Relaxed structures from a DFT study of a Ge vacancy near the interface of pseudomorphic Si0.75Ge0.25 on Si(001)

They can include metastable forms and reference structures, such as a clean host or a free molecule. Learned potentials proposed many of the starting structures, and made any amorphous part.

A periodic cell (Ge59Si420, charge +2), relaxed in HSE06:
479
Lattice="12.174 12.174 0 -12.174 12.174 0 0 0 32.9198" pbc="T T T"
Si -0.611 1.855 0.691
Ge -1.831 5.475 0.712
Si 1.83 6.684 0.706
Si -6.704 7.926 0.705
Si 5.468 7.929 0.705
Ge -3.054 9.135 0.711
Ge 9.121 9.137 0.713
Ge 0.63 10.308 0.688
Si -7.904 11.565 0.713
Si 4.27 11.566 0.714
Si -4.259 12.774 0.683
Si 7.915 12.774 0.686
Si -0.609 14.031 0.691
Si -9.137 15.206 0.708
Si 3.037 15.205 0.71
Si -5.495 16.464 0.686
Si 6.679 16.462 0.688
Ge -1.83 17.65 0.713
Si 1.83 18.857 0.707
Ge 0.63 22.481 0.688
Ge 0.012 0.024 2.086
Si -1.205 3.633 2.104
Si 2.405 4.85 2.057
Si -6.066 6.11 2.054
Si 6.107 6.112 2.051
Si -2.422 7.31 2.119
Si 1.232 8.478 2.107
Si -7.318 9.738 2.085
Si 4.856 9.741 2.088
Si -3.704 10.98 2.084
Si 8.471 10.981 2.088
Ge 0.014 12.2 2.085
Si -8.515 13.389 2.077
Si 3.66 13.39 2.08
Ge -4.863 14.619 2.079
Ge 7.311 14.618 2.082
Si -1.203 15.81 2.106
Si 2.405 17.024 2.06
Si -2.421 19.486 2.12
Si 1.231 20.652 2.107
Ge 4.249 5.5 3.434
Si -4.26 6.709 3.438
Ge 4.248 17.67 3.438
Si -4.262 18.887 3.434
Si -3.008 3.029 3.479
Si 0.603 4.277 3.458
Si -0.591 7.894 3.475
Si -9.134 9.136 3.465
Si 3.038 9.139 3.467
Si -5.505 10.353 3.458
Si 6.669 10.356 3.462
Ge -1.869 11.569 3.494
Ge 10.306 11.569 3.502
Si -10.309 12.785 3.465
Si 1.865 12.786 3.467
Si -6.705 13.971 3.458
Si 5.47 13.971 3.462
Si -3.009 15.205 3.475
Si 0.604 16.454 3.465
Si -0.591 20.069 3.479
Si 3.61 7.321 4.839
Si -4.88 8.517 4.787
Si 7.297 8.519 4.787
Si -1.199 9.71 4.825
Si -9.706 10.975 4.821
Si 2.466 10.978 4.827
Si -6.086 12.177 4.835
Si 6.089 12.179 4.841
Si 3.608 19.493 4.84
Si -1.199 21.881 4.834
Ge 1.21 2.436 4.868
Ge -3.637 4.877 4.858
Si 0.005 6.078 4.856
Si -2.453 13.42 4.892
Si 9.722 13.42 4.9
Ge 1.21 14.61 4.871
Ge -7.304 15.802 4.873
Ge 4.869 15.8 4.878
Ge -3.639 17.056 4.851
Si 0.007 18.257 4.864
Si 1.821 6.685 6.223
Ge -6.695 7.88 6.202
Ge 5.481 7.888 6.202
Ge -3.037 9.074 6.198
Ge 0.616 10.372 6.226
Si -7.912 11.617 6.197
Si 4.261 11.621 6.202
Si -4.287 12.815 6.218
Si 7.887 12.818 6.226
Si 1.826 18.864 6.236
Ge -3.04 21.251 6.209
Ge 0.624 22.546 6.228
Si -0.635 1.829 6.277
Si 3.031 3.053 6.283
Si -1.782 5.461 6.259
Si -0.643 14 6.274
Si 3.03 15.224 6.289
Si -5.465 16.43 6.26
Si 6.709 16.425 6.267
Si -1.791 17.64 6.256
Si 0.003 0.031 7.65
Si 2.428 4.88 7.622
Si -2.452 7.245 7.619
Si 1.209 8.5 7.581
Ge -7.293 9.786 7.594
Ge 4.885 9.79 7.598
Ge -3.632 10.974 7.606
Ge 8.544 10.978 7.615
Si -8.516 13.402 7.613
Si 3.656 13.402 7.624
Si -4.87 14.615 7.612
Si 7.305 14.614 7.625
Si -1.215 15.825 7.641
Si 2.427 17.052 7.627
Si -6.092 18.229 7.621
Si 6.078 18.224 7.627
Si -2.451 19.416 7.629
Si 1.213 20.684 7.597
Si -1.207 3.647 7.652
Si -0.007 12.208 7.652
Si 0.629 4.269 9.017
Si 4.26 5.456 8.98
Si -4.271 6.643 8.973
Ge -0.619 7.916 9
Ge 3.006 9.149 8.998
Ge -9.155 9.158 9.022
Si -5.459 10.344 8.991
Si 6.715 10.36 9.003
Si -1.809 11.572 9.034
Si 10.382 11.58 9.03
Si -10.329 12.813 8.996
Si 1.831 12.804 8.993
Si -6.696 14.032 8.97
Si 5.477 14.031 8.985
Si -3.055 15.201 8.996
Si 9.128 15.206 9.001
Si 0.61 16.439 9.005
Si 4.259 17.615 8.991
Si -4.278 18.819 8.986
Ge -0.618 20.093 9.012
Si 1.267 2.444 10.379
Si -3.693 4.842 10.357
Si 0.025 6.079 10.387
Ge 3.661 7.274 10.407
Ge -4.86 8.498 10.375
Ge 7.322 8.509 10.38
Si -1.219 9.761 10.414
Si -9.795 11.013 10.396
Si 2.378 10.988 10.375
Ge -6.054 12.198 10.354
Ge 6.122 12.204 10.382
Si -2.447 13.398 10.375
Si 9.735 13.389 10.371
Si 1.253 14.628 10.36
Si -7.311 15.824 10.363
Si 4.862 15.819 10.387
Si -3.683 17.004 10.361
Si 0.026 18.248 10.387
Ge 3.654 19.438 10.412
Si -1.214 21.944 10.417
Ge -1.859 5.512 11.735
Ge -1.863 17.688 11.741
Ge -0.578 1.804 11.754
Si 1.808 6.681 11.788
Si -6.675 7.861 11.792
Si 5.501 7.883 11.792
Si -3.036 9.155 11.775
Si 9.145 9.17 11.786
Si 0.611 10.339 11.77
Ge -7.909 11.596 11.796
Ge 4.223 11.58 11.764
Si -4.249 12.782 11.801
Si 7.958 12.808 11.794
Ge -0.586 13.96 11.75
Si -9.093 15.245 11.786
Si 3.039 15.226 11.765
Si -5.521 16.438 11.762
Si 6.683 16.43 11.755
Si 1.803 18.842 11.8
Si 0.619 22.521 11.783
Si 2.435 4.873 13.149
Si -2.482 7.34 13.143
Si 1.243 8.523 13.126
Si -4.826 14.644 13.095
Si 7.319 14.632 13.13
Si -2.476 19.52 13.145
Si 1.237 20.694 13.129
Ge -1.225 3.666 13.181
Ge -7.304 9.694 13.184
Ge 4.891 9.717 13.187
Si -3.631 10.966 13.155
Si 8.549 10.983 13.157
Si -12.133 12.149 13.161
Si 0.017 12.126 13.167
Si -8.518 13.438 13.18
Si 3.611 13.413 13.152
Ge -1.244 15.822 13.161
Si 2.428 17.029 13.152
Si 6.084 18.231 13.163
Si -6.072 18.251 13.159
Si 0.642 4.26 14.526
Si 4.275 5.439 14.497
Si -4.283 6.721 14.524
Ge -0.62 7.945 14.509
Si 3.032 9.082 14.549
Si -5.456 10.39 14.52
Si -1.813 11.55 14.52
Si 10.376 11.572 14.528
Si 1.835 12.731 14.522
Ge 5.476 14.004 14.53
Si 9.083 15.262 14.542
Si 0.626 16.416 14.535
Si 4.249 17.644 14.531
Si -4.266 18.884 14.531
Ge -0.621 20.121 14.518
Si 6.746 10.366 14.555
Si -10.303 12.764 14.552
Si -3.119 15.237 14.578
Si 3.013 21.27 14.559
Ge 1.21 2.422 15.927
Si -3.673 4.907 15.913
Ge 0.013 6.074 15.931
Si 3.669 7.264 15.916
Si -4.874 8.547 15.916
Si 7.318 8.529 15.905
Si -1.225 9.768 15.927
Si -9.755 10.928 15.906
Si 2.44 10.921 15.905
Si 6.085 12.153 15.926
Ge -2.439 13.386 15.915
Ge 9.71 13.406 15.914
Ge 1.234 14.577 15.923
Si -7.306 15.827 15.913
Si 4.869 15.854 15.925
Si -3.658 17.078 15.914
Ge 0.016 18.243 15.933
Si 3.651 19.46 15.91
Si -1.23 21.95 15.928
Si -6.091 12.125 15.964
Si -0.632 1.828 17.326
Si -1.856 5.47 17.296
Si 1.865 6.693 17.303
Si -6.7 7.921 17.262
Si 5.489 7.911 17.26
Si -3.047 9.137 17.274
Si 9.129 9.133 17.283
Si 0.611 10.351 17.277
Si 4.254 11.547 17.272
Si -7.954 11.579 17.27
Si -4.295 12.807 17.297
Si 7.875 12.771 17.309
Si -0.608 14.001 17.326
Si -9.096 15.188 17.285
Si 3.078 15.223 17.305
Si -5.466 16.408 17.255
Si 6.692 16.453 17.28
Si -1.845 17.64 17.305
Si 1.861 18.87 17.314
Si 0.597 22.531 17.287
Si 2.46 4.867 18.65
Si -6.089 6.099 18.644
Si 6.072 6.082 18.625
Si -2.44 7.309 18.645
Si 1.225 8.526 18.643
Si -7.297 9.738 18.634
Si 4.867 9.729 18.639
Si -3.675 10.943 18.644
Si 3.662 13.38 18.643
Si 7.294 14.619 18.645
Si -2.435 19.481 18.645
Si 1.218 20.702 18.645
Si -1.233 3.659 18.664
Si 8.512 10.949 18.655
Si 0.003 12.165 18.656
Si 12.167 12.173 18.661
Si -8.519 13.385 18.67
Si -4.877 14.618 18.668
Si -1.225 15.826 18.668
Si 2.444 17.038 18.665
Si 0.613 4.255 20
Si 4.272 5.472 20.014
Si -4.265 6.704 20.006
Si -0.606 7.912 19.997
Si -9.135 9.146 20.003
Si 3.046 9.13 20.007
Si -5.49 10.35 20.012
Si 6.688 10.338 20.009
Si -1.836 11.568 20
Si 10.339 11.559 20.014
Si -10.357 12.784 20.019
Si 1.831 12.783 20.008
Si -6.696 13.998 20.025
Si 5.478 13.999 20.011
Si -3.044 15.215 20.025
Si 9.118 15.215 20.016
Si 0.61 16.437 20.016
Si 4.267 17.658 20.015
Si -4.264 18.857 19.994
Si -0.608 20.086 20.007
Si 1.214 2.438 21.373
Si -3.658 4.873 21.368
Si 0.007 6.088 21.359
Si 3.651 7.305 21.368
Si -4.874 8.521 21.373
Si 7.294 8.51 21.362
Si -1.225 9.735 21.359
Si -9.739 10.961 21.375
Si 2.437 10.958 21.368
Si -6.087 12.172 21.38
Si 6.086 12.17 21.367
Si -2.438 13.384 21.375
Si 9.732 13.388 21.372
Si 1.218 14.607 21.369
Si -7.304 15.826 21.382
Si 4.871 15.826 21.371
Si -3.657 17.045 21.373
Si 0.001 18.264 21.371
Si 3.655 19.488 21.365
Si -1.221 21.908 21.369
Si -0.615 1.826 22.729
Si 3.039 3.046 22.734
Si -1.824 5.476 22.72
Si 1.825 6.696 22.727
Si -6.7 7.917 22.732
Si 5.476 7.908 22.73
Si -3.045 9.131 22.729
Si 0.604 10.351 22.72
Si -7.916 11.568 22.736
Si 4.261 11.566 22.729
Si -4.26 12.777 22.738
Si 7.91 12.776 22.731
Si -0.608 13.998 22.729
Si 3.043 15.221 22.728
Si -5.477 16.434 22.738
Si 6.695 16.435 22.731
Si -1.826 17.653 22.729
Si 1.826 18.878 22.727
Si -3.049 21.295 22.724
Si 0.604 22.521 22.73
Si -0.003 0.001 24.089
Si -1.22 3.653 24.088
Si 2.431 4.873 24.091
Si -6.089 6.087 24.089
Si 6.085 6.086 24.094
Si -2.433 7.301 24.084
Si 1.213 8.524 24.083
Si -7.305 9.741 24.093
Si 4.868 9.739 24.087
Si 8.518 10.95 24.088
Si -3.651 10.953 24.096
Si -0.002 12.173 24.088
Si -8.525 13.394 24.093
Si 3.651 13.393 24.087
Si -4.869 14.606 24.094
Si 7.304 14.606 24.088
Si -1.219 15.825 24.088
Si 2.435 17.048 24.086
Si -2.437 19.476 24.09
Si 1.215 20.698 24.091
Si 0.605 4.263 25.45
Si -4.259 6.693 25.446
Si -0.611 7.913 25.447
Si 3.04 9.133 25.444
Si 6.693 10.345 25.449
Si 10.345 11.563 25.449
Si 1.825 12.785 25.447
Si 5.477 13.999 25.447
Si 9.128 15.215 25.448
Si 0.608 16.439 25.446
Si 4.259 17.653 25.448
Si 4.258 5.478 25.451
Si -9.133 9.133 25.45
Si -5.479 10.346 25.453
Si -1.825 11.566 25.453
Si -10.352 12.785 25.45
Si -6.697 13.999 25.451
Si -3.043 15.215 25.451
Si -4.261 18.867 25.452
Si -0.611 20.087 25.45
Si 1.215 2.438 26.81
Si -3.656 4.865 26.808
Si -0.003 6.088 26.81
Si 3.648 7.307 26.804
Si -4.867 8.518 26.808
Si 7.305 8.52 26.809
Si -1.217 9.739 26.81
Si -9.74 10.96 26.809
Si 2.434 10.959 26.806
Si -6.09 12.173 26.811
Si 6.084 12.173 26.807
Si -2.434 13.392 26.814
Si 9.737 13.391 26.81
Si 1.217 14.613 26.807
Si -7.306 15.825 26.809
Si 4.868 15.825 26.806
Si -3.655 17.039 26.811
Si -0.003 18.261 26.81
Si 3.65 19.479 26.806
Si -1.218 21.913 26.81
Si -0.61 1.829 28.171
Si 3.043 3.045 28.169
Si -1.831 5.474 28.168
Si 1.825 6.699 28.167
Si -6.695 7.909 28.163
Si 5.476 7.91 28.163
Si -3.044 9.132 28.17
Si 9.129 9.132 28.17
Si 0.611 10.349 28.166
Si -7.916 11.567 28.172
Si 4.258 11.567 28.169
Si -4.265 12.783 28.17
Si 7.908 12.782 28.168
Si -0.606 14.005 28.172
Si 3.045 15.22 28.168
Si -5.483 16.431 28.171
Si 6.691 16.431 28.169
Si -1.83 17.648 28.169
Si 1.826 18.872 28.167
Si 0.61 22.523 28.168
Si 0.004 0.002 29.527
Si -1.22 3.653 29.536
Si 2.436 4.874 29.526
Si 6.077 6.084 29.526
Si -2.441 7.3 29.524
Si 1.221 8.525 29.527
Si -7.302 9.734 29.52
Si 4.872 9.736 29.52
Si -3.653 10.96 29.531
Si 8.52 10.96 29.53
Si 0.006 12.176 29.526
Si -8.523 13.395 29.532
Si 3.652 13.395 29.531
Si -4.876 14.605 29.533
Si 7.297 14.605 29.531
Si -1.218 15.828 29.537
Si 2.436 17.047 29.526
Si 6.078 18.257 29.526
Si -2.441 19.475 29.524
Si 1.221 20.699 29.528
Si 0.615 4.264 30.889
Si 4.255 5.481 30.897
Si -4.273 6.696 30.881
Si -0.611 7.908 30.875
Si -9.12 9.124 30.887
Si 3.054 9.126 30.887
Si -5.484 10.349 30.886
Si 6.69 10.35 30.886
Si -1.822 11.575 30.883
Si 10.351 11.574 30.883
Si -10.347 12.783 30.892
Si 1.829 12.784 30.892
Si -6.701 14.001 30.901
Si 5.473 14.001 30.9
Si -3.05 15.214 30.891
Si 9.123 15.213 30.89
Si 0.616 16.439 30.89
Si 4.255 17.653 30.897
Si -4.273 18.872 30.881
Si -0.611 20.082 30.875
Si -3.681 4.866 32.235
Si 0.019 6.098 32.242
Si -4.901 8.515 32.239
Si 7.274 8.517 32.24
Si -1.221 9.735 32.216
Si -9.699 10.96 32.237
Si 2.476 10.961 32.237
Si -3.68 17.042 32.235
Si 0.02 18.272 32.243
Si -1.221 21.91 32.217
Si 1.219 2.437 32.252
Si 3.65 7.305 32.264
Si -6.088 12.171 32.256
Si 6.086 12.171 32.257
Si -2.43 13.394 32.257
Si 9.742 13.393 32.257
Si 1.221 14.612 32.252
Si -7.318 15.828 32.261
Si 4.856 15.828 32.263
Si 3.65 19.477 32.265

A periodic cell (Ge59Si420, charge +1, net moment 1 μB), relaxed in HSE06:
479
Lattice="12.174 12.174 0 -12.174 12.174 0 0 0 32.9198" pbc="T T T"
Si -0.612 1.855 0.691
Ge -1.832 5.475 0.712
Si 1.83 6.685 0.705
Si -6.705 7.926 0.705
Si 5.467 7.931 0.706
Ge -3.055 9.136 0.71
Ge 9.121 9.138 0.714
Ge 0.63 10.31 0.688
Si -7.905 11.565 0.713
Si 4.269 11.568 0.715
Si -4.26 12.775 0.684
Si 7.915 12.776 0.686
Si -0.609 14.032 0.692
Si -9.137 15.206 0.709
Si 3.036 15.205 0.711
Si -5.495 16.465 0.687
Si 6.679 16.462 0.688
Ge -1.83 17.651 0.714
Si 1.829 18.857 0.709
Ge 0.629 22.481 0.689
Ge 0.011 0.025 2.087
Si -1.206 3.634 2.104
Si 2.405 4.851 2.057
Si -6.068 6.11 2.055
Si 6.107 6.114 2.051
Si -2.425 7.311 2.117
Si 1.232 8.48 2.105
Si -7.319 9.738 2.085
Si 4.855 9.743 2.089
Si -3.705 10.981 2.084
Si 8.471 10.984 2.088
Ge 0.013 12.202 2.086
Si -8.515 13.39 2.078
Si 3.659 13.391 2.082
Ge -4.863 14.621 2.08
Ge 7.31 14.62 2.084
Si -1.202 15.811 2.108
Si 2.403 17.023 2.061
Si -2.421 19.487 2.121
Si 1.23 20.652 2.109
Ge 4.247 5.503 3.434
Si -4.261 6.709 3.438
Ge 4.247 17.669 3.438
Si -4.262 18.89 3.435
Si -3.009 3.03 3.48
Si 0.602 4.278 3.457
Si -0.593 7.896 3.471
Si -9.135 9.136 3.465
Si 3.035 9.144 3.468
Si -5.506 10.353 3.458
Si 6.669 10.361 3.461
Ge -1.87 11.572 3.495
Ge 10.305 11.57 3.504
Si -10.31 12.785 3.466
Si 1.863 12.789 3.47
Si -6.706 13.973 3.458
Si 5.468 13.973 3.464
Si -3.009 15.208 3.476
Si 0.603 16.455 3.468
Si -0.592 20.07 3.482
Si 3.608 7.326 4.837
Si -4.881 8.517 4.786
Si 7.298 8.525 4.785
Si -1.199 9.711 4.823
Si -9.709 10.975 4.822
Si 2.462 10.982 4.831
Si -6.087 12.178 4.834
Si 6.087 12.182 4.844
Si 3.605 19.492 4.84
Si -1.199 21.882 4.837
Ge 1.208 2.438 4.867
Ge -3.638 4.879 4.861
Si 0.001 6.081 4.851
Si -2.455 13.422 4.893
Si 9.721 13.422 4.902
Ge 1.207 14.612 4.877
Ge -7.305 15.805 4.872
Ge 4.869 15.801 4.883
Ge -3.638 17.06 4.852
Si 0.006 18.259 4.869
Si 1.815 6.693 6.216
Ge -6.697 7.876 6.199
Ge 5.481 7.898 6.195
Ge -3.035 9.074 6.195
Ge 0.609 10.379 6.232
Si -7.914 11.618 6.195
Si 4.257 11.626 6.206
Si -4.289 12.817 6.217
Si 7.886 12.82 6.229
Si 1.824 18.866 6.24
Ge -3.04 21.252 6.212
Ge 0.624 22.545 6.232
Si -0.636 1.83 6.279
Si 3.029 3.057 6.28
Si -1.783 5.463 6.26
Si -0.647 14.003 6.278
Si 3.028 15.227 6.294
Si -5.466 16.434 6.258
Si 6.71 16.425 6.271
Si -1.792 17.643 6.261
Si 2.421 4.89 7.609
Si -2.453 7.247 7.62
Si 1.203 8.505 7.582
Ge -7.298 9.78 7.587
Ge 4.883 9.795 7.6
Ge -3.63 10.973 7.601
Ge 8.545 10.981 7.619
Si -8.516 13.405 7.609
Si 3.65 13.405 7.631
Si -4.873 14.618 7.61
Si 7.306 14.615 7.632
Si -1.222 15.827 7.647
Si 2.424 17.055 7.633
Si -6.089 18.242 7.61
Si 6.076 18.224 7.629
Si -2.454 19.42 7.636
Si 1.214 20.685 7.606
Si 0.006 0.034 7.651
Si -1.203 3.651 7.654
Si -0.02 12.212 7.662
Si 0.634 4.271 9.017
Si 4.254 5.477 8.952
Si -4.271 6.643 8.975
Ge -0.624 7.922 9.004
Ge -9.154 9.165 9.028
Ge 3.001 9.156 8.998
Si -5.458 10.331 8.972
Si 6.714 10.363 9.005
Si -1.826 11.583 9.047
Si 10.384 11.581 9.032
Si -10.327 12.816 8.993
Si 1.821 12.812 9
Si -6.698 14.035 8.967
Si 5.475 14.033 8.991
Si -3.062 15.203 8.999
Si 9.134 15.205 9.007
Si 0.605 16.443 9.009
Si 4.258 17.62 8.996
Si -4.281 18.817 8.989
Ge -0.619 20.094 9.021
Ge -6.051 12.179 10.328
Si -7.317 15.857 10.327
Si 1.288 2.453 10.378
Si -3.692 4.842 10.359
Si 0.025 6.082 10.386
Ge 3.66 7.28 10.4
Ge -4.862 8.498 10.376
Ge 7.326 8.513 10.38
Si -1.23 9.766 10.419
Si -9.775 11.027 10.403
Si 2.372 10.994 10.378
Ge 6.126 12.207 10.386
Si -2.489 13.399 10.396
Si 9.751 13.39 10.379
Si 1.232 14.631 10.371
Si 4.855 15.821 10.392
Si -3.707 16.999 10.368
Si 0.014 18.244 10.398
Ge 3.652 19.442 10.419
Si -1.204 21.952 10.426
Ge -1.858 5.515 11.738
Ge -1.88 17.673 11.744
Ge -0.552 1.804 11.755
Si 1.81 6.684 11.786
Si -6.678 7.874 11.8
Si 5.502 7.885 11.789
Si -3.048 9.166 11.783
Si 9.151 9.172 11.786
Si 0.603 10.346 11.772
Ge -7.898 11.625 11.79
Ge 4.222 11.584 11.764
Si -4.301 12.804 11.813
Si 7.968 12.811 11.795
Ge -0.616 13.966 11.755
Si -9.063 15.24 11.764
Si 3.027 15.228 11.766
Si -5.536 16.407 11.752
Si 6.68 16.434 11.758
Si 1.797 18.843 11.803
Si 0.635 22.535 11.785
Si 2.44 4.865 13.13
Si -2.491 7.342 13.145
Si 1.242 8.528 13.124
Si 7.323 14.634 13.13
Si -6.067 18.242 13.139
Si -2.477 19.515 13.143
Si 1.246 20.703 13.13
Ge -1.215 3.664 13.177
Ge -7.29 9.722 13.187
Ge 4.904 9.723 13.184
Si -3.664 10.978 13.157
Si 8.589 10.995 13.16
Si -0.002 12.131 13.168
Si -12.021 12.185 13.177
Si 3.604 13.416 13.152
Si -8.172 13.572 13.188
Si -5.236 14.529 13.154
Ge -1.364 15.786 13.187
Si 2.389 17.02 13.158
Si 6.072 18.233 13.165
Si -3.081 3.083 14.54
Si 0.655 4.263 14.521
Si 4.269 5.468 14.48
Si -4.288 6.712 14.531
Ge -0.624 7.95 14.508
Si 3.035 9.097 14.543
Si 6.769 10.374 14.549
Si -1.837 11.555 14.518
Si 10.444 11.589 14.516
Si 1.822 12.736 14.518
Si -10.106 12.822 14.503
Ge 5.475 14.006 14.526
Si -3.318 15.168 14.527
Si 0.559 16.397 14.52
Si 4.227 17.64 14.527
Si -4.272 18.879 14.525
Ge -0.618 20.122 14.511
Si -5.457 10.393 14.561
Si 3.026 21.283 14.556
Ge 1.246 2.412 15.898
Si -3.669 4.898 15.909
Ge 0.015 6.074 15.925
Si 3.666 7.283 15.919
Si -4.873 8.54 15.912
Si 7.325 8.53 15.898
Si -1.237 9.773 15.924
Si 2.434 10.929 15.903
Si -9.71 10.96 15.895
Si 6.092 12.154 15.921
Ge -2.495 13.391 15.905
Ge 9.729 13.401 15.907
Ge 1.214 14.58 15.918
Si 4.863 15.855 15.921
Si -3.678 17.05 15.887
Ge 0.008 18.237 15.925
Si 3.652 19.465 15.906
Si -1.212 21.956 15.921
Si -6.1 12.169 15.966
Si -7.349 15.981 16.03
Si -0.604 1.823 17.307
Si -1.851 5.466 17.294
Si 1.862 6.697 17.303
Si -6.697 7.915 17.267
Si 5.495 7.918 17.258
Si -3.05 9.129 17.28
Si 0.603 10.354 17.272
Si -7.917 11.548 17.292
Si 4.256 11.551 17.266
Si -4.301 12.76 17.324
Si 7.887 12.769 17.301
Si -0.64 14 17.304
Si -9.114 15.187 17.318
Si 3.067 15.224 17.296
Si -5.444 16.424 17.294
Si 6.692 16.449 17.277
Si -1.859 17.624 17.283
Si 1.858 18.868 17.303
Si -3.034 21.31 17.272
Si 0.624 22.545 17.264
Si -6.088 6.094 18.642
Si 6.072 6.101 18.644
Si -2.437 7.304 18.644
Si 1.221 8.531 18.642
Si 4.867 9.735 18.637
Si 8.518 10.947 18.648
Si -0.012 12.169 18.646
Si 3.658 13.382 18.636
Si 7.299 14.615 18.638
Si -2.436 19.474 18.628
Si 1.227 20.708 18.63
Si -1.219 3.651 18.651
Si 2.455 4.881 18.667
Si -7.301 9.723 18.654
Si -3.663 10.933 18.667
Si -12.169 12.17 18.652
Si -8.507 13.366 18.672
Si -4.872 14.596 18.672
Si -1.232 15.822 18.659
Si 2.442 17.039 18.659
Si 0.61 4.254 20.009
Si 4.272 5.477 20.025
Si -4.263 6.697 20.006
Si -0.606 7.909 20
Si 3.045 9.132 20.004
Si -5.485 10.333 20.022
Si 6.692 10.339 20.005
Si -1.829 11.554 20.013
Si 10.347 11.558 20.005
Si -10.35 12.779 20.019
Si 1.824 12.784 19.995
Si -6.694 13.995 20.032
Si 5.479 13.996 20.003
Si -3.045 15.211 20.026
Si 9.127 15.21 20.006
Si 0.606 16.435 20.007
Si 4.267 17.653 20.013
Si -4.254 18.865 20
Si -0.604 20.084 19.987
Si 3.041 21.302 20.012
Si 1.217 2.433 21.374
Si -3.652 4.866 21.362
Si 0.006 6.088 21.365
Si 3.65 7.311 21.374
Si -4.871 8.512 21.38
Si 7.297 8.515 21.365
Si -1.216 9.73 21.37
Si -9.737 10.952 21.374
Si 2.434 10.96 21.362
Si -6.084 12.163 21.381
Si 6.088 12.17 21.363
Si -2.436 13.38 21.376
Si 9.737 13.384 21.365
Si 1.216 14.607 21.363
Si -7.302 15.823 21.385
Si 4.872 15.822 21.367
Si -3.654 17.043 21.372
Si 0.002 18.264 21.361
Si 3.651 19.475 21.372
Si -1.218 21.904 21.359
Si -0.613 1.823 22.728
Si 3.04 3.044 22.736
Si -1.825 5.473 22.722
Si 1.826 6.695 22.731
Si -6.699 7.908 22.735
Si 5.479 7.91 22.732
Si -3.042 9.124 22.733
Si 0.61 10.346 22.726
Si -7.915 11.562 22.736
Si 4.26 11.566 22.724
Si -4.259 12.774 22.738
Si 7.913 12.775 22.726
Si -0.607 13.997 22.728
Si 3.042 15.217 22.724
Si -5.474 16.434 22.739
Si 6.698 16.43 22.727
Si -1.823 17.654 22.725
Si 1.824 18.868 22.729
Si -3.044 21.297 22.723
Si 0.605 22.516 22.726
Si -1.219 3.65 24.088
Si 2.433 4.87 24.093
Si 6.086 6.086 24.094
Si -2.432 7.298 24.088
Si 1.217 8.523 24.09
Si -7.304 9.735 24.093
Si 4.869 9.741 24.086
Si -3.65 10.95 24.096
Si 8.521 10.95 24.086
Si 0 12.172 24.088
Si 12.171 12.17 24.087
Si -8.524 13.39 24.093
Si 3.651 13.391 24.085
Si -4.867 14.604 24.093
Si 7.306 14.603 24.086
Si -1.217 15.825 24.086
Si 2.433 17.041 24.086
Si 6.087 18.254 24.09
Si -2.435 19.475 24.088
Si 1.215 20.694 24.089
Si -4.259 6.689 25.448
Si -0.609 7.911 25.45
Si 3.044 9.131 25.447
Si 6.695 10.345 25.447
Si 10.346 11.562 25.449
Si -10.352 12.782 25.449
Si 1.826 12.783 25.447
Si 5.477 13.997 25.445
Si -3.041 15.215 25.45
Si 9.129 15.213 25.448
Si 0.608 16.435 25.448
Si 4.259 17.648 25.447
Si -0.61 20.086 25.45
Si 3.041 21.304 25.449
Si 0.606 4.261 25.451
Si 4.26 5.477 25.451
Si -5.479 10.343 25.453
Si -1.824 11.564 25.453
Si -6.696 13.998 25.45
Si -4.259 18.867 25.451
Si 1.216 2.436 26.81
Si -3.655 4.863 26.809
Si -0.002 6.086 26.812
Si 3.651 7.305 26.806
Si -4.867 8.516 26.808
Si 7.306 8.52 26.808
Si -1.216 9.737 26.811
Si -9.74 10.957 26.808
Si 2.436 10.958 26.807
Si -6.089 12.171 26.81
Si 6.085 12.172 26.806
Si -2.433 13.391 26.813
Si 9.738 13.389 26.811
Si 1.217 14.61 26.809
Si -7.305 15.824 26.809
Si 4.868 15.822 26.805
Si -3.654 17.038 26.81
Si -0.002 18.26 26.81
Si 3.651 19.476 26.804
Si -1.218 21.912 26.81
Si -0.609 1.828 28.172
Si 3.044 3.044 28.169
Si -1.83 5.473 28.169
Si 1.827 6.698 28.168
Si -6.696 7.907 28.162
Si 5.479 7.91 28.164
Si -3.044 9.131 28.171
Si 9.129 9.132 28.17
Si 0.612 10.348 28.167
Si -7.916 11.566 28.171
Si 4.259 11.566 28.17
Si -4.264 12.782 28.169
Si 7.908 12.781 28.168
Si -0.606 14.003 28.173
Si 3.045 15.218 28.168
Si -5.482 16.431 28.171
Si 6.691 16.429 28.169
Si -1.829 17.647 28.17
Si 1.827 18.871 28.167
Si 0.61 22.522 28.168
Si -1.219 3.652 29.537
Si 2.437 4.872 29.527
Si 6.079 6.083 29.527
Si -2.441 7.3 29.524
Si 1.222 8.525 29.528
Si -7.302 9.733 29.52
Si 4.873 9.735 29.521
Si -3.653 10.959 29.531
Si 8.52 10.96 29.531
Si -12.169 12.175 29.527
Si 0.006 12.175 29.527
Si -8.522 13.394 29.532
Si 3.652 13.394 29.532
Si -4.875 14.605 29.533
Si 7.297 14.604 29.532
Si -1.218 15.827 29.537
Si 2.437 17.046 29.526
Si 6.077 18.256 29.526
Si -2.441 19.475 29.525
Si 1.221 20.698 29.527
Si 0.615 4.264 30.89
Si 4.256 5.48 30.897
Si -4.273 6.696 30.881
Si -0.611 7.908 30.875
Si -9.12 9.124 30.887
Si 3.055 9.126 30.887
Si -5.484 10.349 30.886
Si 6.69 10.351 30.887
Si -1.822 11.575 30.884
Si 10.351 11.574 30.884
Si -10.347 12.783 30.893
Si 1.828 12.784 30.892
Si -6.701 14.001 30.901
Si 5.473 14.001 30.901
Si -3.05 15.214 30.892
Si 9.123 15.213 30.89
Si 0.616 16.439 30.89
Si 4.255 17.653 30.897
Si -4.272 18.872 30.883
Si -0.611 20.082 30.875
Si -3.681 4.866 32.235
Si 0.019 6.098 32.242
Si -4.902 8.515 32.238
Si 7.273 8.517 32.241
Si -1.221 9.736 32.217
Si -9.7 10.96 32.238
Si 2.476 10.961 32.238
Si -3.679 17.042 32.236
Si 0.02 18.272 32.243
Si -1.222 21.91 32.217
Si 1.219 2.437 32.253
Si 3.65 7.305 32.264
Si -6.089 12.171 32.256
Si 6.086 12.172 32.258
Si -2.431 13.394 32.258
Si 9.742 13.393 32.257
Si 1.22 14.612 32.252
Si -7.318 15.828 32.262
Si 4.855 15.827 32.263
Si 3.649 19.477 32.266
